Computed properties of Cu2Fe2Co2SnGe3 (Pmm2)

This crystal was modelled from CuFeCoGe2 (Pmma; itself a constructed crystal) by replacing 25% of the Ge by Sn in an ordered pattern.

Method
Structure relaxed by PBEsol in a DFT program. Relaxed separately: the machine-learned potential PET-OMat-S and r2SCAN.

Computing times, on virtual CPUs of a shared AMD EPYC server
Method | k-points | One run
PBEsol | 6×8×5 | 3.3 min on 1 CPU
r2SCAN | 6×8×5 | 3 min on 1 CPU
PET-OMat-S | n/a | under 1 s on 1 CPU
PBEsol+DMFT (w2dynamics) | 10×8×6 | not given
One run is the wall time to compute the 10-atom cell from scratch, at fixed geometry with those k-points, plus any analysis of its bands, orbitals and charges, which differs between methods. DMFT's k-points and times are for primitive cells, which can have fewer atoms, and one run covers its bands and all the iterations of its loop.

The density of states is a broadened average over interpolated bands, and can be 20% or more from the value at the Fermi level itself. Bulk Cu2Fe2Co2SnGe3 was computed with parallel spins. At its relaxed geometry under PBEsol, the lower of two antiparallel starts ends within 15 meV per magnetic atom, so the true order is left open.

Structure
The crystal is orthorhombic (Pmm2). Its primitive cell in POSCAR format:
Cu2Fe2Co2SnGe3
1.0
5.0337 0 0
0 3.7906 0
0 0 6.8538
Fe Co Cu Sn Ge
2 2 2 1 3
Direct
0.75 0 0.3328
0.25 0 0.659
0.4939 0 0.0126
0.0061 0 0.0126
0.4958 0.5 0.4868
0.0042 0.5 0.4868
0.75 0 0.7026
0.25 0 0.3065
0.75 0.5 0.1216
0.25 0.5 0.8787

Properties
Formation energy (eV/atom): PBEsol gives −0.147, PET-OMat-S gives −0.079
Spin moment per atom (μB): PBEsol gives 0.14, r2SCAN gives 0.41
Volume per atom (Å³): PBEsol gives 13.08, PET-OMat-S gives 13.70
Bulk modulus (GPa): PBEsol gives 160, PET-OMat-S gives 132
Density of states within 0.4 eV of E_F (states/eV per atom): PBEsol gives 0.74, r2SCAN gives 0.57

It has no band gap in PBEsol, and the states at the Fermi level are mainly Fe d and Co d. Dynamical mean-field theory (PBEsol+DMFT in w2dynamics; U = 7.3 eV and J = 0.88 eV on Co d; U = 6.6 eV and J = 0.82 eV on Fe d) describes the paramagnet at 600 K. Such results depend on U and J. The paramagnet is a Fermi liquid. It has a mass enhancement of 1.7 and no large unscreened d moment.

Stability
At 0 K, PBEsol finds no imaginary vibration at the zone centre. Its PBEsol energy of mixing from CuFeCoGe2 and CuFeCoSn2 in the Pmma structure is +22 meV/atom.